Relaxed structures from a DFT study of the (10-13)[1-210] symmetric tilt grain boundary in hcp Zr

They can include metastable forms and reference structures, such as a clean host or a free molecule. Learned potentials proposed many of the starting structures, and made any amorphous part.

One form of the boundary (Zr36), relaxed in r2SCAN:
{"group": "P2_1/c", "cell": {"a": 3.245, "b": 26.389, "c": 10.014, "beta": 99.32}, "sites": [["Zr", "4e", 0.0625, 0.0235, 0.6479], ["Zr", "4e", 0.1108, 0.1434, 0.6262], ["Zr", "4e", 0.1483, 0.1905, 0.916], ["Zr", "4e", 0.1736, 0.6338, 0.3381], ["Zr", "4e", 0.2831, 0.7486, 0.8571], ["Zr", "4e", 0.302, 0.0321, 0.1102], ["Zr", "4e", 0.332, 0.5876, 0.6332], ["Zr", "4e", 0.4407, 0.1966, 0.382], ["Zr", "4e", 0.4677, 0.0785, 0.4066]]}

One form of the boundary (Zr36), relaxed in r2SCAN:
{"group": "P2_1/c", "cell": {"a": 3.245, "b": 26.389, "c": 10.014, "beta": 99.32}, "sites": [["Zr", "4e", 0.0323, 0.5785, 0.0934], ["Zr", "4e", 0.0593, 0.6966, 0.1179], ["Zr", "4e", 0.168, 0.0876, 0.8668], ["Zr", "4e", 0.198, 0.5321, 0.3898], ["Zr", "4e", 0.2168, 0.2486, 0.6429], ["Zr", "4e", 0.3264, 0.1338, 0.1619], ["Zr", "4e", 0.3518, 0.6905, 0.584], ["Zr", "4e", 0.3892, 0.6434, 0.8737], ["Zr", "4e", 0.4375, 0.5235, 0.8521]]}

One form of the boundary (Zr36), relaxed in r2SCAN:
{"group": "C222_1", "cell": {"a": 3.245, "b": 19.763, "c": 26.431}, "sites": [["Zr", "4b", 0, 0.0846, 0.25], ["Zr", "4b", 0, 0.3153, 0.25], ["Zr", "8c", 0.0351, 0.2961, 0.69], ["Zr", "8c", 0.0588, 0.1838, 0.413], ["Zr", "8c", 0.0668, 0.4375, 0.6432], ["Zr", "8c", 0.0686, 0.047, 0.5789], ["Zr", "8c", 0.0707, 0.4262, 0.5232], ["Zr", "8c", 0.0917, 0.1952, 0.532], ["Zr", "8c", 0.1116, 0.3313, 0.3664], ["Zr", "8c", 0.1627, 0.059, 0.6975]]}

One form of the boundary (Zr36), relaxed in r2SCAN:
{"group": "P2_1", "cell": {"a": 3.245, "b": 26.433, "c": 10.014, "beta": 99.32}, "sites": [["Zr", "2a", 0.0203, 0.0503, 0.9064], ["Zr", "2a", 0.0838, 0.2215, 0.1697], ["Zr", "2a", 0.1037, 0.1689, 0.8825], ["Zr", "2a", 0.1049, 0.5034, 0.3901], ["Zr", "2a", 0.1138, 0.8926, 0.0941], ["Zr", "2a", 0.126, 0.3845, 0.3675], ["Zr", "2a", 0.2202, 0.7739, 0.1178], ["Zr", "2a", 0.2221, 0.3379, 0.6626], ["Zr", "2a", 0.241, 0.0584, 0.3679], ["Zr", "2a", 0.2627, 0.6616, 0.5919], ["Zr", "2a", 0.2853, 0.9395, 0.3905], ["Zr", "2a", 0.3133, 0.2214, 0.6309], ["Zr", "2a", 0.3312, 0.7815, 0.5915], ["Zr", "2a", 0.3569, 0.4946, 0.8521], ["Zr", "2a", 0.3714, 0.6146, 0.8745], ["Zr", "2a", 0.4417, 0.105, 0.663], ["Zr", "2a", 0.4956, 0.9483, 0.8525], ["Zr", "2a", 0.4969, 0.3283, 0.1251]]}

One form of the boundary (Zr36), relaxed in r2SCAN:
{"group": "C222_1", "cell": {"a": 3.245, "b": 19.763, "c": 26.431}, "sites": [["Zr", "4b", 0, 0.1848, 0.75], ["Zr", "4b", 0, 0.4154, 0.75], ["Zr", "8c", 0.0355, 0.2039, 0.19], ["Zr", "8c", 0.0593, 0.3162, 0.913], ["Zr", "8c", 0.0674, 0.0625, 0.1432], ["Zr", "8c", 0.0694, 0.453, 0.0789], ["Zr", "8c", 0.0715, 0.0738, 0.0232], ["Zr", "8c", 0.0926, 0.3048, 0.032], ["Zr", "8c", 0.1127, 0.1687, 0.8664], ["Zr", "8c", 0.1633, 0.441, 0.1975]]}

One form of the boundary (Zr36), relaxed in r2SCAN:
{"group": "P2_1/c", "cell": {"a": 3.245, "b": 26.389, "c": 10.014, "beta": 99.32}, "sites": [["Zr", "4e", 0.0625, 0.0235, 0.6479], ["Zr", "4e", 0.1108, 0.1434, 0.6263], ["Zr", "4e", 0.1481, 0.1905, 0.916], ["Zr", "4e", 0.1736, 0.6338, 0.3381], ["Zr", "4e", 0.2833, 0.7486, 0.8571], ["Zr", "4e", 0.302, 0.0321, 0.1102], ["Zr", "4e", 0.332, 0.5876, 0.6332], ["Zr", "4e", 0.4407, 0.1966, 0.3821], ["Zr", "4e", 0.4677, 0.0785, 0.4066]]}

The cleaved cell (Zr36, net moment 1.4 μB), relaxed in r2SCAN:
36
Lattice="3.2451 0 0 1.6225 9.8816 0 0 0 39.3894" pbc="T T F"
Zr 3.643 6.673 6.709
Zr 2.028 8.924 8.064
Zr 2.028 4.585 8.218
Zr 2.026 1.573 9.508
Zr 3.663 6.907 9.766
Zr 3.646 3.938 10.895
Zr 2.03 9.343 11.104
Zr 2.03 6.365 12.438
Zr 2.028 1.804 12.627
Zr 3.65 8.752 13.849
Zr 3.651 4.193 14.111
Zr 0.405 1.275 15.324
Zr 2.028 6.609 15.573
Zr 2.027 3.671 16.787
Zr 3.65 9.003 17.039
Zr 3.65 6.072 18.253
Zr 0.404 1.521 18.503
Zr 2.027 8.47 19.723
Zr 2.026 3.923 19.965
Zr 2.026 0.984 21.195
Zr 3.649 6.328 21.424
Zr 3.648 3.381 22.657
Zr 2.026 8.729 22.897
Zr 2.025 5.79 24.115
Zr 2.025 1.238 24.379
Zr 3.648 8.194 25.599
Zr 3.648 3.643 25.792
Zr 0.402 0.67 27.06
Zr 2.024 6.055 27.288
Zr 2.025 3.109 28.46
Zr 3.647 8.378 28.894
Zr 3.648 5.433 29.933
Zr 0.401 1.012 30.205
Zr 2.024 7.904 31.494
Zr 2.024 3.281 31.643
Zr 2.024 0.355 32.68

The cleaved cell (Zr36, net moment 0.6 μB), relaxed in r2SCAN:
36
Lattice="3.2451 0 0 1.6225 9.8816 0 0 0 39.3894" pbc="T T F"
Zr 1.028 3.854 7.24
Zr 4.284 8.046 7.515
Zr 2.655 1.387 8.502
Zr 2.65 5.825 8.905
Zr 2.676 8.863 9.961
Zr 1.035 3.365 10.285
Zr 4.263 6.449 11.537
Zr 2.692 1.09 11.735
Zr 2.642 4.034 12.978
Zr 2.617 8.596 13.172
Zr 1.149 1.639 14.425
Zr 4.263 6.206 14.675
Zr 4.168 9.016 15.901
Zr 2.94 3.802 16.108
Zr 0.823 1.326 17.5
Zr 2.435 6.649 17.491
Zr 1.902 3.822 18.893
Zr 3.948 9.002 19.081
Zr 3.833 6.225 20.324
Zr 0.448 1.652 20.569
Zr 2.237 8.624 21.816
Zr 2.203 4.055 22.017
Zr 2.155 1.125 23.263
Zr 3.821 6.456 23.499
Zr 3.822 3.525 24.708
Zr 2.173 8.855 24.962
Zr 2.196 5.909 26.19
Zr 2.199 1.373 26.429
Zr 3.812 8.302 27.646
Zr 3.818 3.786 27.863
Zr 0.575 0.694 29.106
Zr 2.188 6.2 29.427
Zr 2.195 3.16 30.49
Zr 3.815 8.599 30.882
Zr 3.815 5.384 31.872
Zr 0.569 1.189 32.15

The cleaved cell (Zr36, net moment 2.6 μB), relaxed in r2SCAN under constraints:
36
Lattice="3.2451 0 0 1.6225 9.8816 0 0 0 39.3894" pbc="T T F"
Zr 1.211 0.645 6.85
Zr 1.209 3.57 7.884
Zr 4.464 8.195 8.041
Zr 2.825 1.303 9.324
Zr 2.836 5.728 9.601
Zr 2.84 8.673 10.643
Zr 1.201 3.398 11.063
Zr 1.217 6.349 12.238
Zr 2.849 0.964 12.483
Zr 2.802 3.932 13.719
Zr 2.83 8.5 13.944
Zr 1.264 1.547 15.17
Zr 1.167 6.095 15.408
Zr 4.447 9.011 16.627
Zr 2.994 3.718 16.88
Zr 2.646 6.581 18.126
Zr 1.216 1.305 18.285
Zr 1.689 3.882 19.659
Zr 4.123 8.823 19.73
Zr 3.65 6.246 21.104
Zr 3.457 1.64 21.264
Zr 2.183 8.659 22.509
Zr 2.013 4.07 22.762
Zr 1.978 1.155 23.981
Zr 3.698 6.488 24.22
Zr 3.641 3.559 25.446
Zr 1.991 8.873 25.671
Zr 2.038 5.904 26.906
Zr 2.029 1.408 27.152
Zr 3.635 8.339 28.326
Zr 3.651 3.732 28.746
Zr 0.402 0.788 29.788
Zr 2.013 6.243 30.065
Zr 2.03 3.254 31.348
Zr 3.643 8.511 31.505
Zr 3.645 5.586 32.539

The cleaved cell (Zr36, net moment 2.5 μB), relaxed in r2SCAN under constraints:
36
Lattice="3.2451 0 0 1.6225 9.8816 0 0 0 39.3894" pbc="T T F"
Zr 1.207 5.453 6.85
Zr 4.446 8.38 7.887
Zr 2.827 3.121 8.035
Zr 2.831 6.112 9.325
Zr 1.203 0.65 9.596
Zr 1.206 3.595 10.637
Zr 4.459 8.205 11.072
Zr 2.818 1.272 12.24
Zr 2.833 5.768 12.475
Zr 2.836 8.737 13.736
Zr 1.201 3.41 13.933
Zr 1.213 6.333 15.154
Zr 2.85 1.008 15.408
Zr 2.802 3.932 16.644
Zr 2.83 8.5 16.869
Zr 1.264 1.547 18.095
Zr 1.167 6.095 18.334
Zr 4.447 9.011 19.552
Zr 2.994 3.718 19.806
Zr 2.646 6.581 21.051
Zr 1.216 1.305 21.21
Zr 1.689 3.882 22.584
Zr 4.123 8.823 22.656
Zr 3.65 6.246 24.029
Zr 3.457 1.64 24.189
Zr 2.183 8.659 25.434
Zr 2.013 4.07 25.687
Zr 1.978 1.155 26.906
Zr 3.698 6.488 27.145
Zr 3.641 3.559 28.371
Zr 1.991 8.873 28.596
Zr 2.044 5.906 29.786
Zr 2.045 1.452 30.065
Zr 3.627 8.382 31.246
Zr 3.676 3.729 31.514
Zr 0.399 0.8 32.54
